Relaxed surfaces of Gd2IrO6 (P321)

Miller indices refer to the conventional cell with roughly a = 9.2 Å, c = 5.2 Å. A slab's termination, or an adsorbate's site, needn't be the most stable one. Unless it was free, the lattice is the bulk crystal's, which may come from another functional.

A (10-10) slab (12 Gd, 6 Ir and 36 O atoms), relaxed in r2SCAN with the first 18 atoms held:
54
Lattice="9.0686 0 0 0 10.552 0 0 0 22.711" pbc="T T F"
O 8.909 1.605 9.037
O 8.909 6.881 9.037
O 5.767 1.129 9.109
O 5.767 6.405 9.109
O 3.065 1.129 9.52
O 3.065 6.405 9.52
Gd 1.056 -0.001 10.093
Ir 4.534 0.022 10.094
Gd 7.09 2.63 10.109
Gd 1.056 5.275 10.093
Ir 4.534 5.298 10.094
Gd 7.09 7.906 10.109
O 3.084 4.206 10.729
O 3.084 9.482 10.729
O 5.809 4.206 11.033
O 5.809 9.482 11.033
O 8.936 3.651 11.147
O 8.936 8.927 11.147
O 4.637 1.365 6.508
O 1.412 2.041 6.517
O 4.637 6.641 6.508
O 1.414 7.317 6.515
O 7.789 1.788 6.628
O 7.791 7.06 6.626
Gd 6.239 0.219 7.138
Gd 6.239 5.494 7.139
Ir 0.063 2.694 7.546
Ir 0.064 7.968 7.545
Gd 3.363 2.482 7.759
Gd 3.363 7.758 7.759
O 1.404 3.847 8.319
O 7.778 3.912 8.312
O 1.403 9.12 8.32
O 7.777 9.185 8.309
O 4.691 4.186 8.517
O 4.69 9.462 8.517
O 4.75 1.148 11.66
O 4.75 6.424 11.66
O 7.794 1.343 11.882
O 1.406 1.411 11.893
O 7.793 6.62 11.883
O 1.406 6.687 11.893
Gd 3.341 2.784 12.43
Gd 3.341 8.059 12.431
Ir 0.069 2.574 12.651
Ir 0.069 7.85 12.652
Gd 6.247 5.071 13.037
Gd 6.246 10.348 13.037
O 7.78 3.488 13.542
O 7.781 8.767 13.542
O 4.622 3.932 13.64
O 4.623 9.207 13.64
O 1.402 3.211 13.709
O 1.403 8.486 13.71

A (10-10) slab with OH added as an adsorbate (12 Gd, 1 H, 6 Ir and 37 O atoms), relaxed in r2SCAN with the first 18 atoms held:
56
Lattice="9.0686 0 0 0 10.552 0 0 0 22.711" pbc="T T F"
O 4.637 1.365 6.504
O 1.412 2.041 6.514
O 4.637 6.641 6.505
O 1.414 7.317 6.512
O 7.789 1.788 6.625
O 7.791 7.06 6.623
Gd 6.239 0.219 7.135
Gd 6.239 5.494 7.135
Ir 0.063 2.694 7.543
Ir 0.064 7.968 7.542
Gd 3.363 2.482 7.756
Gd 3.363 7.758 7.756
O 1.404 3.847 8.315
O 7.778 3.912 8.309
O 1.403 9.12 8.317
O 7.777 9.185 8.306
O 4.691 4.186 8.514
O 4.69 9.462 8.513
O 8.955 1.499 8.939
O 8.985 6.768 8.911
O 5.844 1.179 9.104
O 5.863 6.435 9.116
O 3.098 1.077 9.458
O 3.111 6.382 9.46
Ir 4.59 0.035 10.064
Ir 4.604 5.307 10.081
Gd 1.17 5.255 10.17
Gd 7.276 7.79 10.231
Gd 7.203 2.504 10.283
Gd 1.133 10.461 10.262
O 0.342 3.231 10.844
O 3.225 4.221 10.848
O 5.968 9.492 10.817
O 5.933 4.205 10.898
O 3.237 9.501 10.863
O 0.362 8.506 11.036
O 8.279 6.026 11.329
O 8.327 0.871 11.605
O 4.999 1.182 11.623
O 4.911 6.465 11.617
O 1.838 1.209 12.131
O 1.728 6.315 12.162
Ir 0.348 2.339 12.454
Gd 3.633 2.849 12.537
Gd 3.38 8.004 12.497
Ir 0.157 7.328 12.567
O 7.475 8.105 12.751
O 7.745 3.122 12.854
Gd 6.58 5.142 12.907
Gd 6.426 10.131 12.855
O 1.425 3.362 13.517
O 4.947 4.012 13.646
O 1.23 8.408 13.585
O 4.754 9.166 13.582
O 8.655 6.009 13.99
H 0.285 5.34 14.081

A (10-10) slab with O added as an adsorbate (12 Gd, 6 Ir and 37 O atoms), relaxed in r2SCAN with the first 18 atoms held:
55
Lattice="9.0686 0 0 0 10.552 0 0 0 22.711" pbc="T T F"
O 4.637 1.365 6.504
O 1.412 2.041 6.514
O 4.637 6.641 6.505
O 1.414 7.317 6.512
O 7.789 1.788 6.625
O 7.791 7.06 6.623
Gd 6.239 0.219 7.135
Gd 6.239 5.494 7.135
Ir 0.063 2.694 7.543
Ir 0.064 7.968 7.542
Gd 3.363 2.482 7.756
Gd 3.363 7.758 7.756
O 1.404 3.847 8.315
O 7.778 3.912 8.309
O 1.403 9.12 8.317
O 7.777 9.185 8.306
O 4.691 4.186 8.514
O 4.69 9.462 8.513
O 5.718 1.172 9.131
O 8.915 1.615 9.059
O 5.805 6.402 9.094
O 8.905 6.898 9.054
O 3.037 6.301 9.331
O 3.03 1.036 9.391
Gd 1.148 0.006 10.089
Gd 7.041 2.659 10.074
Gd 1.099 5.304 10.063
Ir 4.513 5.319 10.05
Gd 7.052 7.949 10.086
Ir 4.484 10.551 10.116
O 3.078 4.26 10.823
O 3.167 9.462 10.92
O 5.796 4.245 11.03
O 5.937 9.624 10.956
O 8.802 3.819 11.139
O 8.936 8.998 11.108
O 4.81 6.599 11.441
O 4.641 1.206 11.686
O 1.363 1.672 11.771
O 1.412 6.8 11.825
O 7.788 6.752 11.918
O 7.727 1.524 11.983
Gd 3.23 2.818 12.448
Ir 0.108 7.96 12.643
Ir 9.067 2.762 12.659
Gd 3.409 7.737 12.848
Gd 6.305 5.341 12.923
Gd 6.226 10.401 12.992
O 4.249 4.518 13.532
O 7.839 8.924 13.513
O 7.742 3.691 13.592
O 4.662 9.206 13.648
O 1.35 3.239 13.779
O 1.371 8.397 13.849
O 4.402 5.87 14.069

A (10-10) slab with O added as an adsorbate (12 Gd, 6 Ir and 37 O atoms, net moment 1 μB), relaxed in r2SCAN with the first 18 atoms held:
55
Lattice="9.0686 0 0 0 10.552 0 0 0 22.711" pbc="T T F"
O 4.637 1.365 6.504
O 1.412 2.041 6.514
O 4.637 6.641 6.505
O 1.414 7.317 6.512
O 7.789 1.788 6.625
O 7.791 7.06 6.623
Gd 6.239 0.219 7.135
Gd 6.239 5.494 7.135
Ir 0.063 2.694 7.543
Ir 0.064 7.968 7.542
Gd 3.363 2.482 7.756
Gd 3.363 7.758 7.756
O 1.404 3.847 8.315
O 7.778 3.912 8.309
O 1.403 9.12 8.317
O 7.777 9.185 8.306
O 4.691 4.186 8.514
O 4.69 9.462 8.513
O 8.966 1.496 8.938
O 8.983 6.757 8.899
O 5.822 1.19 9.091
O 5.893 6.429 9.125
O 3.068 1.068 9.439
O 3.144 6.408 9.495
Ir 4.567 0.042 10.049
Ir 4.637 5.306 10.084
Gd 1.192 5.295 10.213
Gd 7.213 2.49 10.253
Gd 7.294 7.818 10.268
Gd 1.116 10.415 10.254
O 3.223 9.495 10.842
O 5.935 9.506 10.812
O 0.326 3.269 10.87
O 3.245 4.238 10.863
O 5.967 4.194 10.885
O 0.403 8.394 11.016
O 8.3 6.061 11.378
O 8.33 0.849 11.55
O 4.965 1.2 11.604
O 4.985 6.447 11.629
O 1.837 1.18 12.081
O 1.739 6.325 12.232
Ir 0.35 2.301 12.439
Gd 3.446 7.972 12.438
Gd 3.603 2.835 12.536
Ir 0.16 7.336 12.672
O 7.539 8.311 12.669
Gd 6.396 10.206 12.843
O 7.729 3.038 12.875
Gd 6.607 5.051 12.917
O 1.432 3.257 13.541
O 1.268 8.466 13.515
O 4.954 3.972 13.645
O 4.743 9.178 13.559
O 8.501 6.271 13.913

A (10-10) slab with O2H added as an adsorbate (12 Gd, 1 H, 6 Ir and 38 O atoms, net moment 1 μB), relaxed in r2SCAN with the first 18 atoms held:
57
Lattice="9.0686 0 0 0 10.552 0 0 0 22.711" pbc="T T F"
O 4.637 1.365 6.504
O 1.412 2.041 6.514
O 4.637 6.641 6.505
O 1.414 7.317 6.512
O 7.789 1.788 6.625
O 7.791 7.06 6.623
Gd 6.239 0.219 7.135
Gd 6.239 5.494 7.135
Ir 0.063 2.694 7.543
Ir 0.064 7.968 7.542
Gd 3.363 2.482 7.756
Gd 3.363 7.758 7.756
O 1.404 3.847 8.315
O 7.778 3.912 8.309
O 1.403 9.12 8.317
O 7.777 9.185 8.306
O 4.691 4.186 8.514
O 4.69 9.462 8.513
O 8.926 1.593 9.03
O 8.937 6.885 9.05
O 5.739 6.422 9.134
O 5.783 1.117 9.163
O 3.052 1.047 9.385
O 3.014 6.312 9.394
Gd 1.111 0.002 10.074
Ir 4.502 0.009 10.096
Gd 7.102 2.662 10.09
Gd 1.061 5.226 10.141
Ir 4.474 5.289 10.085
Gd 7.069 7.912 10.054
O 3.083 4.205 10.843
O 3.068 9.486 10.815
O 5.816 4.223 10.971
O 5.804 9.45 11.004
O 8.941 3.639 11.187
O 8.879 9.006 11.165
O 4.691 6.431 11.644
O 4.667 1.116 11.656
O 7.702 1.36 11.825
O 1.371 1.495 11.812
O 7.851 6.577 11.798
O 1.445 6.735 11.924
Gd 3.307 2.767 12.535
Gd 3.382 8.112 12.512
Ir 0.042 7.841 12.587
Ir 9.065 2.493 12.712
Gd 6.236 5.082 12.968
Gd 6.333 10.341 12.989
O 7.73 3.476 13.532
O 7.729 8.621 13.548
O 1.341 3.415 13.567
O 1.376 8.69 13.603
O 4.638 3.961 13.651
O 4.653 9.308 13.676
O 0.003 0.996 13.99
H 1.21 10.08 14.155
O 1.254 0.556 14.327

A (10-10) slab with O2H added as an adsorbate (12 Gd, 1 H, 6 Ir and 38 O atoms, net moment 0.9 μB), relaxed in r2SCAN with the first 18 atoms held:
57
Lattice="9.0686 0 0 0 10.552 0 0 0 22.711" pbc="T T F"
O 4.637 1.365 6.504
O 1.412 2.041 6.514
O 4.637 6.641 6.505
O 1.414 7.317 6.512
O 7.789 1.788 6.625
O 7.791 7.06 6.623
Gd 6.239 0.219 7.135
Gd 6.239 5.494 7.135
Ir 0.063 2.694 7.543
Ir 0.064 7.968 7.542
Gd 3.363 2.482 7.756
Gd 3.363 7.758 7.756
O 1.404 3.847 8.315
O 7.778 3.912 8.309
O 1.403 9.12 8.317
O 7.777 9.185 8.306
O 4.691 4.186 8.514
O 4.69 9.462 8.513
O 8.948 1.561 9.017
O 8.971 6.907 9.046
O 5.707 6.455 9.073
O 5.802 1.134 9.16
O 3.029 1.049 9.402
O 3.009 6.316 9.415
Gd 7.054 7.899 9.985
Ir 4.512 0.029 10.096
Gd 7.149 2.66 10.134
Ir 4.494 5.306 10.069
Gd 1.103 10.525 10.144
Gd 1.032 5.189 10.155
O 3.071 9.495 10.831
O 3.145 4.211 10.862
O 5.905 4.307 10.925
O 5.806 9.44 10.96
O 0 3.501 11.101
O 8.149 6.318 11.405
O 8.615 9.087 11.368
O 4.709 1.15 11.616
O 4.774 6.513 11.595
O 7.827 1.295 11.907
O 1.404 1.337 12.005
O 1.597 6.543 12.087
Ir 0.128 7.616 12.437
Gd 3.46 8.155 12.542
Gd 3.437 2.82 12.56
Ir 0.047 2.461 12.752
Gd 6.361 5.304 12.898
Gd 6.672 9.997 12.963
O 7.811 3.567 13.389
O 7.614 7.831 13.43
O 1.305 8.715 13.395
O 1.421 3.41 13.486
O 4.793 4.076 13.548
O 4.89 9.145 13.687
H 0.458 10.033 13.97
O 8.69 10.531 14.22
O 9.042 1.35 14.419

A (10-10) slab with O2H added as an adsorbate (12 Gd, 1 H, 6 Ir and 38 O atoms, net moment 0.1 μB), relaxed in r2SCAN with the first 18 atoms held:
57
Lattice="9.0686 0 0 0 10.552 0 0 0 22.711" pbc="T T F"
O 4.637 1.365 6.504
O 1.412 2.041 6.514
O 4.637 6.641 6.505
O 1.414 7.317 6.512
O 7.789 1.788 6.625
O 7.791 7.06 6.623
Gd 6.239 0.219 7.135
Gd 6.239 5.494 7.135
Ir 0.063 2.694 7.543
Ir 0.064 7.968 7.542
Gd 3.363 2.482 7.756
Gd 3.363 7.758 7.756
O 1.404 3.847 8.315
O 7.778 3.912 8.309
O 1.403 9.12 8.317
O 7.777 9.185 8.306
O 4.691 4.186 8.514
O 4.69 9.462 8.513
O 8.962 6.774 8.923
O 8.963 1.518 8.952
O 5.797 1.198 9.071
O 5.87 6.439 9.129
O 3.065 1.058 9.429
O 3.114 6.388 9.476
Ir 4.567 0.038 10.05
Ir 4.61 5.31 10.093
Gd 7.176 2.508 10.202
Gd 1.158 5.288 10.199
Gd 1.127 10.452 10.215
Gd 7.256 7.823 10.254
O 3.21 4.233 10.849
O 5.969 9.552 10.823
O 0.214 3.338 10.949
O 5.945 4.199 10.895
O 3.247 9.494 10.872
O 0.415 8.464 10.97
O 8.239 6.13 11.443
O 8.318 0.841 11.485
O 4.946 1.232 11.585
O 4.932 6.448 11.633
O 1.809 1.182 12.066
O 1.714 6.333 12.213
Ir 0.302 2.264 12.446
Gd 3.546 2.832 12.527
Gd 3.468 8.023 12.536
Ir 0.205 7.441 12.576
O 7.618 8.442 12.797
Gd 6.414 10.38 12.825
O 7.654 2.866 12.978
Gd 6.603 4.928 12.981
O 1.376 3.233 13.548
O 1.342 8.522 13.524
O 4.849 9.22 13.562
O 4.906 3.903 13.66
H 7.139 7.618 13.903
O 8.531 6.311 14.106
O 7.2 6.753 14.485

A (10-10) slab with O2H added as an adsorbate (12 Gd, 1 H, 6 Ir and 38 O atoms, net moment 1 μB), relaxed in r2SCAN with the first 18 atoms held:
57
Lattice="9.0686 0 0 0 10.552 0 0 0 22.711" pbc="T T F"
O 4.637 1.365 6.504
O 1.412 2.041 6.514
O 4.637 6.641 6.505
O 1.414 7.317 6.512
O 7.789 1.788 6.625
O 7.791 7.06 6.623
Gd 6.239 0.219 7.135
Gd 6.239 5.494 7.135
Ir 0.063 2.694 7.543
Ir 0.064 7.968 7.542
Gd 3.363 2.482 7.756
Gd 3.363 7.758 7.756
O 1.404 3.847 8.315
O 7.778 3.912 8.309
O 1.403 9.12 8.317
O 7.777 9.185 8.306
O 4.691 4.186 8.514
O 4.69 9.462 8.513
O 8.939 6.864 9.043
O 5.695 1.192 9.061
O 8.956 1.648 9.055
O 5.767 6.45 9.127
O 2.991 1.032 9.396
O 2.99 6.293 9.354
Gd 7.03 2.649 9.977
Ir 4.49 0.038 10.056
Gd 1.088 5.219 10.106
Ir 4.497 5.333 10.086
Gd 1.027 10.48 10.122
Gd 7.114 7.912 10.161
O 3.079 4.226 10.838
O 3.145 9.508 10.871
O 5.904 9.61 10.918
O 5.841 4.257 10.952
O 0.004 8.772 11.159
O 8.153 1.018 11.37
O 8.615 3.778 11.398
O 4.654 6.517 11.548
O 4.775 1.282 11.564
O 7.822 6.544 11.906
O 1.623 1.231 12.048
O 1.498 6.588 11.974
Ir 0.152 2.289 12.44
Gd 3.455 2.886 12.544
Gd 3.493 8.184 12.613
Ir 0.146 7.666 12.686
Gd 6.378 0.152 12.86
Gd 6.775 4.626 12.99
O 7.625 2.46 13.446
O 1.307 3.341 13.421
O 7.722 8.864 13.441
O 1.444 8.664 13.539
O 4.95 3.831 13.649
O 4.882 9.408 13.599
H 7.107 8.325 13.957
O 9.023 6.651 14.418
O 7.924 5.991 14.646
